Relaxed surfaces of BaHMnPSr2F4 (R3m)

Miller indices refer to the conventional cell with roughly a = 4.2 Å, c = 36.0 Å. A slab's termination, or an adsorbate's site, needn't be the most stable one. Unless it was free, the lattice is the bulk crystal's, which may come from another functional.

A (0001) slab (4 Ba, 16 F, 4 H, 4 Mn, 4 P and 8 Sr atoms), relaxed in r2SCAN with the first 16 atoms held:
40
Lattice="7.2708 0 0 0 8.3767 0 0 0 26.0622" pbc="T T F"
F 2.41 0.001 11.169
F 6.045 2.093 11.169
F 2.41 4.189 11.169
F 6.045 6.282 11.169
Sr 4.834 0.002 11.977
Sr 1.199 2.093 11.977
Sr 4.834 4.19 11.977
Sr 1.199 6.281 11.977
P 3.621 2.103 14.066
P 7.257 4.179 14.066
P 3.621 6.292 14.066
P 7.257 8.368 14.066
Mn 6.052 2.102 14.524
Mn 2.417 4.181 14.524
Mn 6.052 6.29 14.524
Mn 2.417 8.369 14.524
F 7.255 0 7.963
F 3.619 2.094 7.963
F 7.255 4.188 7.963
F 3.619 6.282 7.963
Sr 2.408 0 8.711
Sr 6.043 2.094 8.711
Sr 2.408 4.188 8.711
Sr 6.043 6.282 8.711
F 4.831 0 9.511
F 1.195 2.094 9.511
F 4.831 4.188 9.511
F 1.195 6.283 9.511
H 6.05 2.098 16.304
H 2.415 4.185 16.304
H 6.05 6.286 16.304
H 2.415 8.373 16.304
Ba 4.837 0.002 17.16
Ba 1.202 2.093 17.16
Ba 4.837 4.19 17.16
Ba 1.202 6.281 17.16
F 3.624 2.095 18.116
F 7.259 4.187 18.116
F 3.624 6.284 18.116
F 7.259 8.376 18.116

A (11-20) slab (12 Ba, 48 F, 12 H, 12 Mn, 12 P and 24 Sr atoms), relaxed in r2SCAN:
120
Lattice="7.2708 0 0 -2.4343 23.9077 0 0 0 26.2761" pbc="T T F"
H 1.453 0.955 7.332
H 3.871 12.909 7.332
F 1.329 10.714 7.824
Ba -0.988 11.856 7.777
F 3.747 22.668 7.824
Ba 1.431 23.81 7.777
Mn 0.894 2.478 8.014
P 5.884 2.979 7.966
F 3.583 7.504 8.024
F 6.262 9.217 8.008
Mn 3.312 14.432 8.014
P 1.031 14.933 7.966
F -1.27 19.458 8.024
F 1.409 21.171 8.008
Sr 3.621 5.101 8.137
Sr -1.232 17.055 8.137
F 1.326 5.901 8.153
Sr 1.253 8.337 8.195
F 3.744 17.855 8.153
Sr 3.671 20.291 8.195
F 4.908 10.925 9.821
F 0.056 22.879 9.821
H 4.834 0.655 9.943
P 2.339 2.935 9.942
Sr 4.884 8.438 9.941
Ba 2.46 11.865 9.853
H -0.019 12.609 9.943
P 4.757 14.889 9.942
Sr 0.031 20.392 9.941
Ba -2.392 23.819 9.853
Mn 4.798 2.463 10.022
Sr -0.062 5.036 10.005
Mn -0.055 14.417 10.022
Sr 2.356 16.99 10.005
F 4.817 5.91 10.082
F -0.015 7.535 10.109
F 2.464 9.179 10.09
F -0.036 17.864 10.082
F 2.403 19.489 10.109
F 4.882 21.132 10.09
H 1.171 0.686 12.037
F 1.226 10.872 12.028
H 3.589 12.639 12.037
F 3.644 22.826 12.028
Mn 1.139 2.48 12.067
P 5.982 2.938 12.142
Sr 3.582 5.06 12.132
F 1.188 5.872 12.109
F 3.608 7.544 12.108
F 6.032 9.207 12.068
Ba 6.045 11.891 12.087
Mn 3.557 14.434 12.067
P 1.129 14.892 12.142
Sr -1.271 17.014 12.132
F 3.606 17.826 12.109
F -1.245 19.498 12.108
F 1.179 21.16 12.068
Ba 1.193 23.845 12.087
Sr 1.205 8.404 12.158
Sr 3.623 20.357 12.158
P 2.347 2.938 14.134
Sr -0.054 5.06 14.144
Sr 4.84 8.404 14.118
P 4.765 14.892 14.134
Sr 2.364 17.014 14.144
Sr -0.012 20.357 14.118
H 4.806 0.686 14.239
Mn 4.775 2.48 14.209
F 4.823 5.872 14.167
F -0.028 7.544 14.168
F 2.396 9.207 14.208
F 4.861 10.872 14.248
Ba 2.41 11.891 14.189
H -0.046 12.639 14.239
Mn -0.078 14.434 14.209
F -0.029 17.826 14.167
F 2.391 19.498 14.168
F 4.815 21.16 14.208
F 0.009 22.826 14.248
Ba 4.828 23.845 14.189
F 1.181 5.91 16.194
F 3.62 7.535 16.167
F 6.099 9.179 16.186
F 3.6 17.864 16.194
F -1.232 19.489 16.167
F 1.246 21.132 16.186
H 1.198 0.655 16.333
Mn 1.163 2.463 16.254
P 5.974 2.935 16.334
Sr 3.574 5.036 16.271
Sr 1.248 8.438 16.335
H 3.617 12.609 16.333
Mn 3.581 14.417 16.254
P 1.122 14.889 16.334
Sr -1.279 16.99 16.271
Sr 3.666 20.392 16.335
Ba -1.175 11.865 16.424
Ba 1.243 23.819 16.424
F 1.273 10.925 16.455
F 3.691 22.879 16.455
Sr -0.014 5.101 18.139
F 4.961 5.901 18.123
Sr 4.888 8.337 18.081
Sr 2.404 17.055 18.139
F 0.108 17.855 18.123
Sr 0.036 20.291 18.081
Mn 4.529 2.478 18.262
P 2.248 2.979 18.311
F -0.053 7.504 18.252
F 2.626 9.217 18.268
Mn -0.323 14.432 18.262
P 4.667 14.933 18.311
F 2.366 19.458 18.252
F 5.045 21.171 18.268
F 4.964 10.714 18.452
Ba 2.648 11.856 18.499
F 0.112 22.668 18.452
Ba -2.205 23.81 18.499
H 5.088 0.955 18.944
H 0.235 12.909 18.944

A (0001) slab (4 Ba, 16 F, 4 H, 4 Mn, 4 P and 8 Sr atoms), relaxed in r2SCAN with the first 16 atoms held:
40
Lattice="7.2708 0 0 0 8.3767 0 0 0 26.0974" pbc="T T F"
Mn 3.634 2.102 11.254
Mn 7.269 4.181 11.254
Mn 3.634 6.29 11.254
Mn 7.269 8.369 11.254
H 3.632 2.098 13.045
H 7.267 4.184 13.045
H 3.632 6.287 13.045
H 7.267 8.372 13.045
Ba 2.418 0.003 13.847
Ba 6.054 2.092 13.847
Ba 2.418 4.191 13.847
Ba 6.054 6.28 13.847
F 1.205 2.096 14.893
F 4.841 4.187 14.893
F 1.205 6.284 14.893
F 4.841 8.375 14.893
F 7.264 0.001 7.898
F 3.628 2.093 7.898
F 7.264 4.19 7.898
F 3.628 6.281 7.898
Sr 2.416 0.002 8.714
Sr 6.051 2.092 8.714
Sr 2.416 4.191 8.714
Sr 6.051 6.28 8.714
P 1.203 2.104 10.768
P 4.839 4.179 10.768
P 1.203 6.292 10.768
P 4.839 8.367 10.768
F 2.418 0.001 16.51
F 6.053 2.094 16.51
F 2.418 4.189 16.51
F 6.053 6.282 16.51
Sr 4.84 0 17.338
Sr 1.205 2.095 17.338
Sr 4.84 4.188 17.338
Sr 1.205 6.283 17.338
F 7.264 0 18.094
F 3.629 2.094 18.094
F 7.264 4.188 18.094
F 3.629 6.283 18.094

A (0 1 -1 14) slab (12 Ba, 48 F, 12 H, 12 Mn, 12 P and 24 Sr atoms), relaxed in r2SCAN with the first 46 atoms held:
120
Lattice="8.3767 0 0 4.1884 20.7493 0 0 0 27.8471" pbc="T T F"
F 6.284 13.52 11.57
F 10.472 13.52 11.57
F 6.282 16.474 11.557
F 10.47 16.474 11.557
Mn 4.181 6.467 12.089
Mn 8.369 6.467 12.089
P 2.103 5.219 12.409
P 6.292 5.219 12.409
Sr 2.093 0.053 13.494
Sr 6.281 0.053 13.494
Ba 2.092 8.955 13.508
Ba 6.28 8.955 13.508
F 4.189 19.347 13.532
F 8.378 19.347 13.532
H 4.184 7.5 13.551
H 8.372 7.5 13.551
Sr 6.283 14.933 13.578
Sr 10.471 14.933 13.578
F 4.188 16.413 13.573
F 8.376 16.413 13.573
F 4.187 10.548 13.664
F 8.375 10.548 13.664
F 4.189 13.502 13.652
F 8.377 13.502 13.652
Mn 2.102 3.496 14.183
Mn 6.29 3.496 14.183
P 4.179 2.247 14.503
P 8.368 2.247 14.503
H 2.098 4.529 15.646
H 6.287 4.529 15.646
Ba 4.191 5.983 15.602
Ba 8.379 5.983 15.602
F 6.282 16.375 15.626
F 10.47 16.375 15.626
Sr 4.19 17.831 15.589
Sr 8.378 17.831 15.589
F 6.282 10.531 15.746
F 10.47 10.531 15.746
Sr 4.188 11.962 15.672
Sr 8.376 11.962 15.672
F 6.283 13.441 15.668
F 10.471 13.441 15.668
F 2.096 7.577 15.758
F 6.284 7.577 15.758
Mn 4.181 0.524 16.278
Mn 8.369 0.524 16.278
H 4.171 14.037 7.667
H 8.359 14.037 7.667
Mn 4.175 12.245 7.787
Mn 8.363 12.245 7.787
P 6.281 11.561 8.646
P 10.469 11.561 8.646
Ba 6.275 14.89 9.243
Ba 10.463 14.89 9.243
F 4.188 4.666 9.366
F 8.376 4.666 9.366
F 4.188 1.401 9.468
F 8.376 1.401 9.468
Sr 2.091 6.028 9.502
Sr 6.28 6.028 9.502
F 4.188 19.422 9.518
F 8.377 19.422 9.518
Sr 2.094 0.009 9.585
Sr 6.282 0.009 9.585
F 4.181 16.263 9.581
F 8.37 16.263 9.581
Mn 2.1 9.458 9.92
Mn 6.288 9.458 9.92
P 4.178 8.194 10.348
P 8.366 8.194 10.348
Sr 4.19 3.025 11.306
Sr 8.378 3.025 11.306
F 2.093 1.546 11.44
F 6.281 1.546 11.44
Ba 4.19 11.872 11.364
Ba 8.378 11.872 11.364
H 6.285 10.422 11.497
H 10.474 10.422 11.497
Sr 4.187 17.833 11.454
Sr 8.376 17.833 11.454
F 6.283 19.349 11.518
F 10.471 19.349 11.518
P 6.286 19.996 16.696
P 10.475 19.996 16.696
Sr 6.283 15.028 17.554
Sr 10.471 15.028 17.554
Sr 2.094 8.976 17.705
Sr 6.283 8.976 17.705
H 4.184 1.557 17.769
H 8.372 1.557 17.769
F 4.189 7.67 17.758
F 8.377 7.67 17.758
F 4.189 13.366 17.774
F 8.377 13.366 17.774
Ba 2.092 3.004 17.897
Ba 6.28 3.004 17.897
F 4.187 4.689 17.899
F 8.375 4.689 17.899
F 4.188 10.517 18.028
F 8.377 10.517 18.028
P 4.188 16.874 18.563
P 8.377 16.874 18.563
Mn 6.282 18.126 18.552
Mn 10.47 18.126 18.552
Ba 4.188 20.557 19.622
Ba 8.377 20.557 19.622
Sr 4.188 6.213 19.706
Sr 8.376 6.213 19.706
Sr 4.189 12.158 19.739
Sr 8.377 12.158 19.739
F 2.094 7.731 19.769
F 6.282 7.731 19.769
F 2.093 1.378 19.912
F 6.281 1.378 19.912
F 2.093 4.964 19.901
F 6.282 4.964 19.901
H 6.283 19.112 20.042
H 10.472 19.112 20.042
F 6.283 11.63 20.434
F 10.471 11.63 20.434

A (01-15) slab (16 Ba, 64 F, 16 H, 16 Mn, 16 P and 32 Sr atoms), relaxed in r2SCAN with the first 72 atoms held:
160
Lattice="8.3767 0 0 0 26.7986 0 0 0 27.7741" pbc="T T F"
F 0 8.323 11.556
F 4.188 8.323 11.556
F 2.094 21.722 11.556
F 6.283 21.722 11.556
Mn 2.102 0.485 11.666
Mn 6.29 0.485 11.666
Mn 4.181 13.884 11.666
Mn 8.369 13.884 11.666
Ba 0.003 3.347 11.753
Ba 4.191 3.347 11.753
Ba 2.092 16.746 11.753
Ba 6.28 16.746 11.753
Sr 2.095 7.018 12.254
Sr 6.283 7.018 12.254
Sr 0 20.417 12.254
Sr 4.188 20.417 12.254
H 2.098 2.083 12.473
H 6.287 2.083 12.473
P 2.103 12.931 12.534
P 6.292 12.931 12.534
H 4.184 15.482 12.473
H 8.372 15.482 12.473
P 4.179 26.331 12.534
P 8.368 26.331 12.534
Sr 0.002 10.52 12.672
Sr 4.19 10.52 12.672
Sr 2.093 23.919 12.672
Sr 6.281 23.919 12.672
F 0.001 5.788 12.991
F 4.189 5.788 12.991
F 2.093 19.188 12.991
F 6.282 19.188 12.991
F 2.093 9.252 13.388
F 6.282 9.252 13.388
F 0.001 22.651 13.388
F 4.189 22.651 13.388
F 4.187 3.185 14.386
F 8.375 3.185 14.386
F 2.096 16.585 14.386
F 6.284 16.585 14.386
F 2.094 6.68 14.8
F 6.283 6.68 14.8
F 0 20.08 14.8
F 4.188 20.08 14.8
Mn 2.102 12.242 14.909
Mn 6.29 12.242 14.909
Mn 4.181 25.641 14.909
Mn 8.369 25.641 14.909
Ba 2.092 1.705 14.996
Ba 6.28 1.705 14.996
Ba 0.003 15.104 14.996
Ba 4.191 15.104 14.996
Sr 0 5.376 15.498
Sr 4.188 5.376 15.498
Sr 2.095 18.775 15.498
Sr 6.283 18.775 15.498
H 4.184 0.44 15.716
H 8.372 0.44 15.716
H 2.098 13.839 15.716
H 6.287 13.839 15.716
P 4.179 11.289 15.777
P 8.368 11.289 15.777
P 2.103 24.688 15.777
P 6.292 24.688 15.777
Sr 2.093 8.877 15.915
Sr 6.281 8.877 15.915
Sr 0.002 22.277 15.915
Sr 4.19 22.277 15.915
F 2.093 4.146 16.234
F 6.282 4.146 16.234
F 0.001 17.545 16.234
F 4.189 17.545 16.234
F 0.002 6.574 7.847
F 4.19 6.574 7.847
F 2.093 19.974 7.847
F 6.281 19.974 7.847
Ba 2.095 5.173 8.419
Ba 6.284 5.173 8.419
Ba 4.187 18.573 8.419
Ba 8.376 18.573 8.419
Mn 0.01 1.989 8.501
Mn 4.198 1.989 8.501
F 2.092 9.916 8.469
F 6.281 9.916 8.469
Mn 2.084 15.388 8.501
Mn 6.273 15.388 8.501
F 0.002 23.316 8.469
F 4.19 23.316 8.469
H 0.002 3.729 8.954
H 4.19 3.729 8.954
H 2.092 17.128 8.954
H 6.281 17.128 8.954
Sr 4.187 8.681 9.106
Sr 8.375 8.681 9.106
Sr 2.095 22.08 9.106
Sr 6.284 22.08 9.106
P 2.117 1.13 9.267
P 6.305 1.13 9.267
P 4.166 14.53 9.267
P 8.354 14.53 9.267
Sr 2.088 12.117 9.535
Sr 6.276 12.117 9.535
Sr 0.006 25.517 9.535
Sr 4.195 25.517 9.535
F 2.094 7.417 9.762
F 6.282 7.417 9.762
F 0.001 20.816 9.762
F 4.189 20.816 9.762
F 4.185 10.894 10.171
F 8.373 10.894 10.171
F 2.098 24.294 10.171
F 6.286 24.294 10.171
F 2.096 4.845 10.987
F 6.285 4.845 10.987
F 4.186 18.244 10.987
F 8.375 18.244 10.987
F 0.001 7.598 16.551
F 4.189 7.598 16.551
F 2.094 20.998 16.551
F 6.282 20.998 16.551
F 2.088 1.545 17.595
F 6.277 1.545 17.595
F 0.006 14.944 17.595
F 4.194 14.944 17.595
F 0 5.087 17.949
F 4.188 5.087 17.949
F 2.094 18.487 17.949
F 6.283 18.487 17.949
Mn 0.014 10.664 18.23
Mn 4.202 10.664 18.23
Mn 2.081 24.063 18.23
Mn 6.269 24.063 18.23
Ba 4.181 0.088 18.368
Ba 8.369 0.088 18.368
Ba 2.102 13.487 18.368
Ba 6.29 13.487 18.368
Sr 2.092 3.804 18.659
Sr 6.281 3.804 18.659
Sr 0.002 17.203 18.659
Sr 4.19 17.203 18.659
P 2.106 9.716 18.81
P 6.294 9.716 18.81
P 4.177 23.115 18.81
P 8.365 23.115 18.81
Sr 0.003 7.309 19.047
Sr 4.191 7.309 19.047
Sr 2.092 20.709 19.047
Sr 6.28 20.709 19.047
H 0.006 12.222 19.092
H 4.195 12.222 19.092
H 2.088 25.621 19.092
H 6.276 25.621 19.092
F 4.185 2.602 19.336
F 8.373 2.602 19.336
F 2.098 16.002 19.336
F 6.286 16.002 19.336
F 2.096 6.114 19.603
F 6.285 6.114 19.603
F 4.186 19.513 19.603
F 8.374 19.513 19.603
